Relaxed structures from a DFT study of an adlayer of CH3CH(CH3)O on Si/Ti-terminated C54-TiSi2(131) (axes a < b < c)

They can include metastable forms and reference structures, such as a clean host or a free molecule. Learned potentials proposed many of the starting structures, and made any amorphous part.

A slab (C15H35O5Si48Ti24), relaxed in rev-vdW-DF2 with the first 36 atoms held:
127
Lattice="11.2998 0 0 -0.3276 9.7828 0 0 0 27.5" pbc="T T F"
Ti 2.534 0.134 6.02
Si -0.004 1.211 6
Si 8.731 2.317 6.04
Ti 6.192 3.394 6.02
Si 3.653 4.472 6
Si 1.088 5.578 6.04
Ti 9.849 6.655 6.02
Si 7.311 7.733 6
Si 4.746 8.839 6.04
Si 6.667 0.95 6.575
Si 4.103 2.057 6.615
Ti 1.564 3.134 6.595
Si 10.325 4.211 6.575
Si 7.76 5.317 6.615
Ti 5.221 6.395 6.595
Si 2.682 7.472 6.575
Si 0.117 8.578 6.615
Ti 8.879 9.656 6.595
Si 4.083 0.167 8.302
Si 1.518 1.274 8.342
Ti 10.279 2.351 8.322
Si 7.74 3.428 8.302
Si 5.175 4.535 8.342
Ti 2.636 5.612 8.322
Si 0.098 6.689 8.302
Si 8.832 7.796 8.342
Ti 6.294 8.873 8.322
Si 8.189 1.013 8.918
Ti 5.651 2.09 8.898
Si 3.112 3.168 8.878
Si 0.547 4.274 8.918
Ti 9.308 5.351 8.898
Si 6.769 6.428 8.878
Si 4.204 7.535 8.918
Ti 1.666 8.612 8.898
Si 10.427 9.69 8.878
Ti 3.063 1.316 10.648
Si 0.526 2.381 10.62
Si 4.171 5.635 10.616
Si 7.84 8.916 10.613
Si 5.565 0.241 10.68
Si 9.219 3.52 10.694
Ti 6.715 4.599 10.67
Si 1.588 6.793 10.694
Ti 10.37 7.862 10.69
Si 7.199 2.107 11.127
Si 10.834 5.368 11.129
Ti 5.748 7.559 11.149
Si 4.651 3.213 11.184
Si 3.237 8.647 11.204
Si 0.68 9.744 11.176
Ti 9.739 1.053 11.291
Ti 2.085 4.312 11.275
Si 8.268 6.532 11.276
Ti 7.078 0.211 12.858
Si 4.657 1.275 12.881
Si 2.023 2.38 12.899
Ti 10.74 3.439 12.925
Si 5.634 5.736 12.926
Ti 3.108 6.736 12.897
Si 8.278 4.631 12.951
Si 0.648 7.894 12.978
Si 9.264 8.966 12.992
Si 8.469 2.186 13.291
Si 0.823 5.448 13.271
Si 3.654 4.18 13.428
Si 7.184 7.558 13.439
Si 0.028 0.899 13.476
Si 4.769 8.511 13.472
Ti 2.576 0.003 13.731
Ti 6.124 3.288 13.668
Ti 9.788 6.568 13.737
O 2.905 5.361 14.572
O 10.739 2.086 14.69
O 2.846 0.055 15.531
O 6.25 3.368 15.487
O 9.654 6.638 15.542
H 1.184 2.232 15.783
H 2.041 7.441 15.894
C 0.098 2.174 15.992
H 11.039 4.309 16.033
C 3.206 5.614 15.976
H 4.194 6.11 16.002
H 0.166 0.021 16.234
H 8.062 3.889 16.246
H 7.182 7.497 16.218
H 7.774 1.396 16.332
H 4.053 3.668 16.296
H 4.345 8.058 16.345
H 1.142 5.995 16.398
H 5.087 9.664 16.399
C 2.105 6.516 16.484
C 7.114 3.443 16.606
H 2.292 3.784 16.59
H 8.378 8.764 16.567
C 10.927 3.432 16.69
C 3.254 4.298 16.704
C 11.093 0.907 16.772
H 10.008 0.804 16.916
C 9.123 6.747 16.852
C 8.004 7.781 16.892
C 4.347 9.011 16.886
C 2.975 9.675 16.865
H 9.87 3.343 16.973
H 4.119 1.865 17.14
C 7.387 2.04 17.138
H 8.7 5.759 17.107
H 6.241 5.322 17.268
H 2.24 9.025 17.378
H 6.458 1.596 17.525
H 2.274 6.77 17.541
C 3.366 1.218 17.607
H 2.401 1.736 17.603
H 0.213 3.598 17.608
H 10.758 7.983 17.571
C 6.53 4.348 17.689
H 0.272 0.938 17.762
H 3.441 4.456 17.777
H 10.953 6.244 17.92
C 10.227 7.064 17.859
H 7.602 7.874 17.914
H 4.668 8.828 17.924
H 8.122 2.067 17.958
H 5.646 3.882 18.147
H 7.275 4.517 18.482
H 3.658 1.04 18.654
H 9.789 7.21 18.858

A slab (C15H35O5Si48Ti24), relaxed in rev-vdW-DF2 with the first 36 atoms held:
127
Lattice="11.2998 0 0 -0.3276 9.7828 0 0 0 27.5" pbc="T T F"
Ti 2.534 0.134 6.02
Si -0.004 1.211 6
Si 8.731 2.317 6.04
Ti 6.192 3.394 6.02
Si 3.653 4.472 6
Si 1.088 5.578 6.04
Ti 9.849 6.655 6.02
Si 7.311 7.733 6
Si 4.746 8.839 6.04
Si 6.667 0.95 6.575
Si 4.103 2.057 6.615
Ti 1.564 3.134 6.595
Si 10.325 4.211 6.575
Si 7.76 5.317 6.615
Ti 5.221 6.395 6.595
Si 2.682 7.472 6.575
Si 0.117 8.578 6.615
Ti 8.879 9.656 6.595
Si 4.083 0.167 8.302
Si 1.518 1.274 8.342
Ti 10.279 2.351 8.322
Si 7.74 3.428 8.302
Si 5.175 4.535 8.342
Ti 2.636 5.612 8.322
Si 0.098 6.689 8.302
Si 8.832 7.796 8.342
Ti 6.294 8.873 8.322
Si 8.189 1.013 8.918
Ti 5.651 2.09 8.898
Si 3.112 3.168 8.878
Si 0.547 4.274 8.918
Ti 9.308 5.351 8.898
Si 6.769 6.428 8.878
Si 4.204 7.535 8.918
Ti 1.666 8.612 8.898
Si 10.427 9.69 8.878
Ti 3.066 1.292 10.632
Si 0.521 2.392 10.62
Si 4.163 5.639 10.607
Si 7.84 8.92 10.617
Si 5.583 0.23 10.673
Si 9.228 3.53 10.7
Ti 6.71 4.612 10.672
Si 1.575 6.787 10.699
Ti 10.368 7.857 10.682
Si 7.199 2.12 11.124
Si 4.653 3.2 11.154
Si 10.819 5.387 11.211
Ti 5.757 7.55 11.152
Si 3.253 8.626 11.187
Si 0.672 9.745 11.161
Ti 9.739 1.057 11.284
Ti 2.046 4.332 11.332
Si 8.274 6.525 11.269
Ti 7.097 0.234 12.862
Si 4.665 1.243 12.866
Si 1.992 2.329 12.865
Ti 3.143 6.735 12.902
Si 0.628 7.845 12.91
Ti 10.783 3.451 12.963
Si 8.269 4.662 13
Si 5.657 5.768 12.985
Si 9.31 8.974 12.988
Si 3.75 4.084 13.217
Si 8.49 2.244 13.26
Si 7.22 7.588 13.401
Si 0.063 0.909 13.487
Si 4.79 8.529 13.491
Si 0.945 5.452 13.56
Ti 2.239 9.738 13.627
Ti 6.139 3.263 13.705
Ti 9.803 6.57 13.774
O 2.355 5.806 14.651
O 11.004 2.062 14.771
O 2.818 0.138 15.413
O 6.169 3.263 15.528
O 9.518 6.653 15.571
H 9.203 1.664 15.71
H 2.99 2.721 15.857
H 4.571 6.795 15.881
C 10.266 1.786 15.996
C 2.449 6.33 16.019
H 2.172 7.398 15.966
H 6.994 7.582 16.012
H 10.248 9.411 15.992
H 4.608 0.824 16.092
H 7.195 1.001 16.328
H 4.195 5.107 16.321
H 10.145 3.914 16.354
C 3.57 0.726 16.462
H 7.955 3.452 16.475
H 0.472 5.62 16.485
C 3.889 6.154 16.461
C 10.763 0.501 16.637
C 6.927 3.126 16.718
H 8.251 5.575 16.735
H 0.544 0.553 16.827
C 3.032 2.114 16.774
C 8.76 6.553 16.772
H 8.163 8.643 16.836
C 10.422 2.996 16.895
C 1.486 5.571 16.9
C 7.699 7.646 16.853
H 1.795 4.52 16.981
C 6.971 1.669 17.174
H 2.022 2.046 17.203
H 0.164 3.092 17.226
H 3.683 2.624 17.499
H 6.309 5.07 17.477
H 3.99 6.405 17.529
H 3.716 8.641 17.465
H 10.241 0.341 17.593
H 6.009 1.365 17.608
C 3.228 9.599 17.687
H 9.783 2.902 17.786
C 6.387 4.032 17.822
H 7.127 7.545 17.789
H 7.745 1.532 17.946
H 1.472 6.014 17.907
H 10.318 5.705 18.049
C 9.665 6.585 18.001
H 10.295 7.488 17.991
H 2.192 9.404 18.006
H 5.39 3.701 18.147
H 4.089 0.289 18.526
H 7.06 4.001 18.694
H 9.047 6.601 18.912

A slab (C15H35O5Si48Ti24), relaxed in rev-vdW-DF2 with the first 36 atoms held:
127
Lattice="11.2998 0 0 -0.3276 9.7828 0 0 0 27.5" pbc="T T F"
Ti 2.534 0.134 6.02
Si -0.004 1.211 6
Si 8.731 2.317 6.04
Ti 6.192 3.394 6.02
Si 3.653 4.472 6
Si 1.088 5.578 6.04
Ti 9.849 6.655 6.02
Si 7.311 7.733 6
Si 4.746 8.839 6.04
Si 6.667 0.95 6.575
Si 4.103 2.057 6.615
Ti 1.564 3.134 6.595
Si 10.325 4.211 6.575
Si 7.76 5.317 6.615
Ti 5.221 6.395 6.595
Si 2.682 7.472 6.575
Si 0.117 8.578 6.615
Ti 8.879 9.656 6.595
Si 4.083 0.167 8.302
Si 1.518 1.274 8.342
Ti 10.279 2.351 8.322
Si 7.74 3.428 8.302
Si 5.175 4.535 8.342
Ti 2.636 5.612 8.322
Si 0.098 6.689 8.302
Si 8.832 7.796 8.342
Ti 6.294 8.873 8.322
Si 8.189 1.013 8.918
Ti 5.651 2.09 8.898
Si 3.112 3.168 8.878
Si 0.547 4.274 8.918
Ti 9.308 5.351 8.898
Si 6.769 6.428 8.878
Si 4.204 7.535 8.918
Ti 1.666 8.612 8.898
Si 10.427 9.69 8.878
Si 0.526 2.392 10.6
Si 4.176 5.643 10.625
Ti 10.385 7.858 10.643
Si 7.834 8.911 10.622
Si 5.6 0.247 10.693
Ti 3.063 1.304 10.654
Si 9.225 3.524 10.697
Ti 6.714 4.603 10.677
Si 1.601 6.8 10.706
Si 10.835 5.396 11.127
Ti 9.73 1.04 11.187
Si 7.201 2.134 11.21
Si 4.661 3.197 11.173
Ti 5.758 7.555 11.155
Si 3.25 8.642 11.207
Si 0.954 0.021 11.268
Ti 2.056 4.322 11.297
Si 8.276 6.531 11.257
Ti 7.146 0.262 12.944
Si 4.659 1.248 12.909
Ti 10.836 3.542 12.851
Si 0.632 7.873 12.868
Si 9.371 8.947 12.874
Si 1.962 2.391 12.962
Si 8.292 4.603 12.963
Si 5.661 5.795 12.986
Ti 3.145 6.764 12.956
Si 3.771 4.135 13.191
Si 8.806 2.239 13.339
Si 7.247 7.588 13.415
Si 11.2 1.069 13.467
Si 0.933 5.514 13.476
Si 4.795 8.564 13.506
Ti 2.537 0 13.686
Ti 6.152 3.303 13.684
Ti 9.816 6.548 13.692
O 7.97 1.326 14.588
O 2.106 6.041 14.694
O 2.628 0.17 15.485
O 6.139 3.53 15.493
O 9.753 6.658 15.499
H 9.171 0.009 15.618
H 3.391 4.834 15.76
C 8.484 0.831 15.882
H 1.226 3.704 15.852
H 7.028 6.022 15.93
H 10.073 2.307 16.006
C 2.497 5.456 15.963
H 5.266 5.995 16.068
H 6.461 9.292 16.098
H 3.417 1.839 16.342
H 10.624 8.965 16.293
H 3.569 7.278 16.392
C 1.379 4.584 16.496
H 0.44 5.154 16.528
C 9.237 1.926 16.611
C 6.195 5.691 16.566
C 7.296 0.311 16.658
C 2.91 0.907 16.663
H 0.89 1.702 16.695
C 6.245 4.182 16.744
H 8.434 7.666 16.673
H 6.582 1.127 16.831
H 8.57 2.764 16.849
C 9.437 7.203 16.764
C 2.852 6.604 16.882
H 4.385 9.532 17.022
H 1.949 7.188 17.109
C 10.453 8.274 17.132
H 7.239 3.926 17.162
C 1.614 1.252 17.386
H 4.185 3.824 17.363
H 0.117 7.81 17.381
H 1.621 4.235 17.511
H 8.764 5.265 17.482
H 6.26 6.204 17.539
C 3.84 0.116 17.577
H 9.645 1.525 17.55
H 7.294 9.69 17.63
C 5.206 3.652 17.728
H 1.17 0.345 17.817
C 9.373 6.109 17.828
H 3.29 6.237 17.822
H 5.336 2.573 17.883
H 10.11 8.847 18.008
H 2.983 9.038 18.008
H 10.379 5.736 18.067
H 1.811 1.961 18.206
H 4.187 0.75 18.407
H 5.32 4.156 18.7
H 8.927 6.506 18.753

A slab (C18H42O6Si48Ti24), relaxed in rev-vdW-DF2 with the first 36 atoms held:
138
Lattice="11.2998 0 0 -0.3276 9.7828 0 0 0 27.5" pbc="T T F"
Ti 2.534 0.134 6.02
Si -0.004 1.211 6
Si 8.731 2.317 6.04
Ti 6.192 3.394 6.02
Si 3.653 4.472 6
Si 1.088 5.578 6.04
Ti 9.849 6.655 6.02
Si 7.311 7.733 6
Si 4.746 8.839 6.04
Si 6.667 0.95 6.575
Si 4.103 2.057 6.615
Ti 1.564 3.134 6.595
Si 10.325 4.211 6.575
Si 7.76 5.317 6.615
Ti 5.221 6.395 6.595
Si 2.682 7.472 6.575
Si 0.117 8.578 6.615
Ti 8.879 9.656 6.595
Si 4.083 0.167 8.302
Si 1.518 1.274 8.342
Ti 10.279 2.351 8.322
Si 7.74 3.428 8.302
Si 5.175 4.535 8.342
Ti 2.636 5.612 8.322
Si 0.098 6.689 8.302
Si 8.832 7.796 8.342
Ti 6.294 8.873 8.322
Si 8.189 1.013 8.918
Ti 5.651 2.09 8.898
Si 3.112 3.168 8.878
Si 0.547 4.274 8.918
Ti 9.308 5.351 8.898
Si 6.769 6.428 8.878
Si 4.204 7.535 8.918
Ti 1.666 8.612 8.898
Si 10.427 9.69 8.878
Si 0.513 2.408 10.62
Si 4.186 5.665 10.593
Si 7.83 8.904 10.605
Si 5.556 0.255 10.683
Ti 3.043 1.346 10.704
Si 9.207 3.523 10.703
Ti 6.715 4.616 10.704
Si 1.575 6.756 10.669
Ti 10.373 7.822 10.65
Si 7.157 2.114 11.14
Si 4.655 3.233 11.142
Si 3.2 8.63 11.111
Si 0.656 9.736 11.132
Si 10.852 5.355 11.165
Si 8.309 6.502 11.216
Ti 9.702 1.052 11.269
Ti 2.095 4.323 11.286
Ti 5.766 7.573 11.293
Ti 7.101 0.194 12.902
Ti 10.774 3.483 12.913
Si 8.296 4.616 12.928
Ti 3.123 6.701 12.857
Si 0.639 7.806 12.854
Si 9.301 8.876 12.884
Si 4.643 1.369 13
Si 1.954 2.498 13.094
Si 5.712 5.742 13.06
Si 0.081 0.835 13.202
Si 3.808 4.102 13.25
Si 4.483 8.718 13.222
Si 8.58 2.156 13.369
Si 0.96 5.364 13.5
Si 7.37 7.513 13.594
Ti 9.877 6.514 13.742
Ti 2.165 9.765 13.68
Ti 6.233 3.289 13.796
O 9.86 2.392 14.57
O 2.322 5.748 14.59
O 7 8.825 14.785
O 2.267 9.779 15.503
O 6.296 3.43 15.627
O 9.991 6.648 15.57
H 5.106 8.684 15.604
H 4.333 7.068 15.71
H 9.309 0.204 15.864
H 1.939 7.271 15.928
H 6.291 1.211 15.961
C 9.553 2.334 15.99
H 4.276 5.335 16.021
C 2.369 6.258 15.954
C 6.144 8.829 15.964
H 8.472 2.518 16.072
H 10.958 0.747 16.227
H 10.026 4.396 16.337
C 3.829 6.295 16.296
H 0.276 8.625 16.323
C 9.899 0.936 16.432
H 3.992 1.132 16.427
H 1.784 2.289 16.359
H 0.101 3.275 16.414
H 6.745 6.788 16.394
C 6.557 0.392 16.639
H 0.535 5.357 16.613
H 9.075 8.143 16.576
C 3.062 0.604 16.695
H 3.988 3.414 16.708
C 10.348 3.404 16.677
H 1.981 4.319 16.778
C 9.844 7.383 16.777
C 6.083 3.923 16.943
H 6.05 5.021 16.864
C 1.596 5.341 16.868
C 6.542 7.73 16.925
H 7.57 0.559 17.021
C 2.043 1.615 17.187
C -0.179 8.105 17.176
H 3.98 6.468 17.37
H 3.757 8.611 17.432
H 5.873 0.405 17.499
H 9.715 0.799 17.51
H 1.133 1.109 17.531
C 4.753 3.421 17.492
H 7.437 8.027 17.48
H 8.159 3.967 17.614
H 0.546 7.405 17.599
H 8.475 5.941 17.667
H 5.747 7.559 17.662
H 10.257 3.339 17.773
C 3.042 9.361 17.782
H 4.863 2.401 17.883
C 7.191 3.58 17.935
H 1.717 5.656 17.917
C 9.379 6.498 17.93
H 2.439 2.208 18.024
H 10.888 8.845 17.956
H 7.269 2.496 18.097
H 2.127 8.849 18.109
H 10.164 5.787 18.221
H 4.409 4.066 18.316
H 3.801 0.089 18.659
H 9.153 7.127 18.806
H 6.945 4.049 18.901

A slab (C18H42O6Si48Ti24), relaxed in rev-vdW-DF2 with the first 36 atoms held:
138
Lattice="11.2998 0 0 -0.3276 9.7828 0 0 0 27.5" pbc="T T F"
Ti 2.534 0.134 6.02
Si -0.004 1.211 6
Si 8.731 2.317 6.04
Ti 6.192 3.394 6.02
Si 3.653 4.472 6
Si 1.088 5.578 6.04
Ti 9.849 6.655 6.02
Si 7.311 7.733 6
Si 4.746 8.839 6.04
Si 6.667 0.95 6.575
Si 4.103 2.057 6.615
Ti 1.564 3.134 6.595
Si 10.325 4.211 6.575
Si 7.76 5.317 6.615
Ti 5.221 6.395 6.595
Si 2.682 7.472 6.575
Si 0.117 8.578 6.615
Ti 8.879 9.656 6.595
Si 4.083 0.167 8.302
Si 1.518 1.274 8.342
Ti 10.279 2.351 8.322
Si 7.74 3.428 8.302
Si 5.175 4.535 8.342
Ti 2.636 5.612 8.322
Si 0.098 6.689 8.302
Si 8.832 7.796 8.342
Ti 6.294 8.873 8.322
Si 8.189 1.013 8.918
Ti 5.651 2.09 8.898
Si 3.112 3.168 8.878
Si 0.547 4.274 8.918
Ti 9.308 5.351 8.898
Si 6.769 6.428 8.878
Si 4.204 7.535 8.918
Ti 1.666 8.612 8.898
Si 10.427 9.69 8.878
Si 0.502 2.391 10.619
Si 4.187 5.661 10.599
Si 7.841 8.911 10.611
Si 5.56 0.262 10.685
Ti 3.049 1.349 10.678
Si 9.204 3.521 10.714
Ti 6.709 4.615 10.704
Si 1.585 6.761 10.662
Ti 10.382 7.815 10.662
Si 3.204 8.643 11.099
Si 0.657 9.738 11.149
Si 7.166 2.119 11.154
Si 4.655 3.234 11.158
Ti 2.102 4.307 11.222
Si 10.856 5.338 11.155
Si 8.31 6.5 11.207
Ti 9.696 1.056 11.321
Ti 5.767 7.576 11.277
Ti 3.128 6.739 12.834
Ti 7.117 0.205 12.913
Ti 10.756 3.464 12.949
Si 8.264 4.621 12.93
Si 0.669 7.804 12.915
Si 9.305 8.852 12.897
Si 4.629 1.38 12.956
Si 1.98 2.48 13.008
Si 5.681 5.737 13.028
Si 0.11 0.823 13.226
Si 4.515 8.724 13.212
Si 3.67 4.197 13.346
Si 0.964 5.349 13.349
Si 8.555 2.195 13.456
Si 7.362 7.501 13.586
Ti 2.208 9.773 13.677
Ti 6.144 3.304 13.75
Ti 9.87 6.502 13.754
O 2.699 5.361 14.476
O 9.782 2.575 14.69
O 6.996 8.81 14.777
O 2.755 0.045 15.491
O 6.068 3.424 15.584
O 9.992 6.612 15.591
H 5.12 8.641 15.636
H 9.259 0.207 15.759
C 2.852 5.328 15.941
H 4.393 6.805 15.917
H 0.323 8.666 15.876
H 6.332 1.184 15.978
C 6.164 8.798 15.974
H 10.906 0.765 16.12
C 9.465 2.333 16.09
H 1.166 4.052 16.074
H 3.558 4.506 16.111
H 2.763 7.472 16.11
H 1.677 2.236 16.155
H 8.374 2.47 16.172
H 0.767 5.747 16.288
H 6.757 6.749 16.328
C 9.849 0.901 16.373
H 4.021 1.337 16.406
C 3.42 6.639 16.394
C 1.514 4.983 16.523
H 5.433 5.107 16.53
H 10.105 4.329 16.603
C 6.584 0.361 16.658
C 3.123 0.747 16.665
H 7.947 4.872 16.686
H 9.251 8.167 16.664
C 5.911 4.149 16.791
C 10.061 7.429 16.756
C 0.078 8.177 16.826
C 6.595 7.675 16.895
C 1.993 1.681 17.048
C 10.179 3.307 16.994
H 7.591 0.52 17.059
H -0.071 3.031 17.103
H 0.9 7.505 17.093
H 9.71 0.652 17.439
H 1.14 1.105 17.427
H 4.068 3.147 17.396
C 7.251 4.453 17.423
H 7.526 7.936 17.412
H 5.889 0.383 17.506
H 3.549 6.637 17.488
H 1.582 4.857 17.615
H 0.015 8.942 17.613
H 3.915 8.896 17.603
H 5.828 7.489 17.662
H 2.289 2.39 17.834
C 5.04 3.422 17.811
C 3.124 9.612 17.842
H 7.683 3.541 17.855
H 9.731 3.28 17.998
H 8.917 6.115 18.089
C 9.865 6.655 18.059
H 5.54 2.51 18.167
H 7.111 5.176 18.241
H 10.683 5.938 18.223
H 2.235 9.051 18.161
H 3.788 0.445 18.692
H 4.871 4.081 18.678
H 9.876 7.373 18.895

A slab (C18H42O6Si48Ti24), relaxed in rev-vdW-DF2 with the first 36 atoms held:
138
Lattice="11.2998 0 0 -0.3276 9.7828 0 0 0 27.5" pbc="T T F"
Ti 2.534 0.134 6.02
Si -0.004 1.211 6
Si 8.731 2.317 6.04
Ti 6.192 3.394 6.02
Si 3.653 4.472 6
Si 1.088 5.578 6.04
Ti 9.849 6.655 6.02
Si 7.311 7.733 6
Si 4.746 8.839 6.04
Si 6.667 0.95 6.575
Si 4.103 2.057 6.615
Ti 1.564 3.134 6.595
Si 10.325 4.211 6.575
Si 7.76 5.317 6.615
Ti 5.221 6.395 6.595
Si 2.682 7.472 6.575
Si 0.117 8.578 6.615
Ti 8.879 9.656 6.595
Si 4.083 0.167 8.302
Si 1.518 1.274 8.342
Ti 10.279 2.351 8.322
Si 7.74 3.428 8.302
Si 5.175 4.535 8.342
Ti 2.636 5.612 8.322
Si 0.098 6.689 8.302
Si 8.832 7.796 8.342
Ti 6.294 8.873 8.322
Si 8.189 1.013 8.918
Ti 5.651 2.09 8.898
Si 3.112 3.168 8.878
Si 0.547 4.274 8.918
Ti 9.308 5.351 8.898
Si 6.769 6.428 8.878
Si 4.204 7.535 8.918
Ti 1.666 8.612 8.898
Si 10.427 9.69 8.878
Si 0.5 2.391 10.619
Si 4.184 5.661 10.599
Si 7.839 8.911 10.611
Si 5.557 0.262 10.684
Ti 3.046 1.349 10.677
Si 9.202 3.521 10.714
Ti 6.706 4.616 10.704
Si 1.583 6.761 10.662
Ti 10.379 7.814 10.662
Si 3.202 8.642 11.097
Si 7.163 2.12 11.153
Si 4.652 3.234 11.159
Ti 2.099 4.307 11.221
Si 10.854 5.338 11.155
Si 8.307 6.5 11.208
Si 0.654 9.739 11.151
Ti 9.693 1.057 11.321
Ti 5.764 7.576 11.276
Ti 3.124 6.74 12.834
Ti 7.113 0.206 12.913
Ti 10.751 3.465 12.949
Si 8.259 4.622 12.929
Si 0.665 7.802 12.913
Si 9.3 8.853 12.898
Si 4.624 1.379 12.955
Si 1.976 2.48 13.007
Si 5.675 5.738 13.028
Si 0.103 0.824 13.227
Si 4.51 8.725 13.21
Si 3.664 4.198 13.345
Si 0.963 5.348 13.352
Si 8.55 2.196 13.454
Si 7.355 7.502 13.586
Ti 6.139 3.304 13.748
Ti 2.202 9.772 13.673
Ti 9.864 6.502 13.75
O 2.681 5.363 14.476
O 9.771 2.579 14.692
O 6.985 8.811 14.777
O 2.742 0.044 15.488
O 6.057 3.427 15.581
O 9.979 6.614 15.587
H 5.102 8.634 15.623
H 9.219 0.218 15.761
C 2.825 5.332 15.943
H 4.369 6.806 15.922
H 0.297 8.679 15.871
H 6.291 1.184 15.962
C 6.143 8.8 15.968
H 10.867 0.764 16.129
H 1.658 2.241 16.128
C 9.439 2.342 16.09
H 1.133 4.061 16.074
H 3.528 4.508 16.117
H 2.74 7.476 16.111
H 8.349 2.488 16.161
H 0.74 5.758 16.283
H 6.741 6.755 16.337
C 9.81 0.908 16.378
H 3.999 1.342 16.404
C 3.395 6.642 16.397
C 1.484 4.992 16.52
H 5.407 5.109 16.519
C 6.547 0.366 16.646
H 10.081 4.335 16.611
H 9.224 8.172 16.647
C 3.1 0.753 16.66
H 7.922 4.888 16.686
C 10.037 7.438 16.748
C 5.889 4.154 16.784
C 0.052 8.19 16.822
C 6.572 7.684 16.898
C 1.966 1.691 17.027
C 10.152 3.312 16.998
H 7.55 0.537 17.051
H -0.099 3.034 17.11
H 0.875 7.52 17.091
H 9.664 0.661 17.443
H 1.11 1.117 17.401
H 4.051 3.142 17.386
C 7.225 4.468 17.422
H 7.5 7.952 17.419
H 5.848 0.385 17.491
H 3.522 6.64 17.491
H 1.55 4.868 17.613
H 3.879 8.904 17.614
H -0.015 8.955 17.608
H 5.801 7.5 17.66
H 2.256 2.405 17.811
C 5.019 3.425 17.803
C 3.09 9.625 17.845
H 7.66 3.559 17.858
H 9.701 3.283 18.002
H 8.892 6.125 18.082
C 9.838 6.669 18.054
H 5.524 2.517 18.164
H 7.077 5.192 18.237
H 10.658 5.957 18.225
H 2.197 9.071 18.164
H 3.753 0.462 18.692
H 4.842 4.085 18.668
H 9.842 7.391 18.887

A slab (C18H42O6Si48Ti24), relaxed in rev-vdW-DF2 with the first 36 atoms held:
138
Lattice="11.2998 0 0 -0.3276 9.7828 0 0 0 27.5" pbc="T T F"
Ti 2.534 0.134 6.02
Si -0.004 1.211 6
Si 8.731 2.317 6.04
Ti 6.192 3.394 6.02
Si 3.653 4.472 6
Si 1.088 5.578 6.04
Ti 9.849 6.655 6.02
Si 7.311 7.733 6
Si 4.746 8.839 6.04
Si 6.667 0.95 6.575
Si 4.103 2.057 6.615
Ti 1.564 3.134 6.595
Si 10.325 4.211 6.575
Si 7.76 5.317 6.615
Ti 5.221 6.395 6.595
Si 2.682 7.472 6.575
Si 0.117 8.578 6.615
Ti 8.879 9.656 6.595
Si 4.083 0.167 8.302
Si 1.518 1.274 8.342
Ti 10.279 2.351 8.322
Si 7.74 3.428 8.302
Si 5.175 4.535 8.342
Ti 2.636 5.612 8.322
Si 0.098 6.689 8.302
Si 8.832 7.796 8.342
Ti 6.294 8.873 8.322
Si 8.189 1.013 8.918
Ti 5.651 2.09 8.898
Si 3.112 3.168 8.878
Si 0.547 4.274 8.918
Ti 9.308 5.351 8.898
Si 6.769 6.428 8.878
Si 4.204 7.535 8.918
Ti 1.666 8.612 8.898
Si 10.427 9.69 8.878
Si 0.512 2.411 10.624
Si 4.184 5.662 10.585
Si 7.832 8.908 10.611
Si 5.57 0.256 10.684
Ti 3.047 1.343 10.692
Si 9.212 3.528 10.708
Ti 6.716 4.61 10.699
Si 1.574 6.76 10.664
Ti 10.373 7.822 10.652
Si 4.651 3.233 11.126
Si 3.204 8.629 11.097
Si 0.652 9.745 11.132
Si 7.166 2.124 11.181
Si 10.86 5.357 11.178
Si 8.312 6.494 11.202
Ti 9.697 1.065 11.288
Ti 2.095 4.332 11.284
Ti 5.764 7.563 11.277
Ti 3.125 6.695 12.848
Ti 7.099 0.19 12.919
Ti 10.774 3.485 12.93
Si 8.287 4.592 12.948
Si 0.653 7.801 12.851
Si 9.29 8.889 12.884
Si 4.653 1.375 12.972
Si 1.95 2.49 13.047
Si 5.705 5.716 13.029
Si 0.078 0.831 13.21
Si 3.795 4.095 13.243
Si 4.483 8.714 13.201
Si 8.601 2.138 13.456
Si 0.974 5.378 13.538
Si 7.356 7.477 13.533
Ti 2.177 9.78 13.626
Ti 9.855 6.531 13.689
Ti 6.204 3.28 13.856
O 9.933 2.402 14.643
O 2.395 5.733 14.612
O 6.959 8.727 14.752
O 2.647 0.101 15.432
O 9.888 6.786 15.507
H 5.067 8.375 15.546
O 6.126 3.397 15.702
H 4.793 6.231 15.655
H -0.159 9.226 15.682
H 6.032 1.002 15.826
H 2.571 7.341 15.884
C 6.078 8.657 15.909
C 9.564 2.701 16.024
H 8.53 3.059 15.96
C 2.642 6.242 15.96
H 2.11 2.59 16.083
H 10.265 4.738 16.112
H 4.104 4.708 16.227
H 9.21 0.586 16.262
H 4.087 1.176 16.343
C 4.036 5.8 16.321
H 0.206 3.486 16.371
H 6.869 6.713 16.389
H 9.018 8.368 16.429
C 6.38 0.237 16.533
H 0.731 7.928 16.48
C -0.161 8.555 16.549
C 3.103 0.753 16.597
C 10.467 3.766 16.573
H 0.623 5.825 16.602
C 9.887 7.708 16.588
H 7.934 4.899 16.743
C 9.643 1.421 16.825
H 7.395 0.486 16.852
C 2.178 1.906 16.944
C 6.583 7.64 16.898
H 10.688 1.181 17.038
C 1.648 5.699 16.957
C 6.5 3.295 17.073
H 1.836 4.634 17.147
H 1.175 1.531 17.177
H 7.152 2.415 17.155
H 5.745 0.231 17.426
H 4.259 6.08 17.36
H 7.446 8.032 17.447
C 7.294 4.506 17.543
H 3.541 8.69 17.468
H -0.087 9.156 17.465
H 5.801 7.417 17.635
H 10.338 3.859 17.663
H 9.118 1.529 17.788
H 4.76 2.177 17.774
H 2.546 2.465 17.817
C 2.928 9.555 17.76
H 6.622 5.303 17.882
H 1.76 6.243 17.909
C 9.741 7.021 17.948
C 5.342 3.059 18.041
H 8.877 6.352 17.98
H 4.67 3.924 18.099
H 1.951 9.187 18.097
H 10.638 6.444 18.205
H 7.933 4.222 18.394
H 3.742 0.268 18.615
H 9.604 7.794 18.722
H 5.766 2.894 19.045
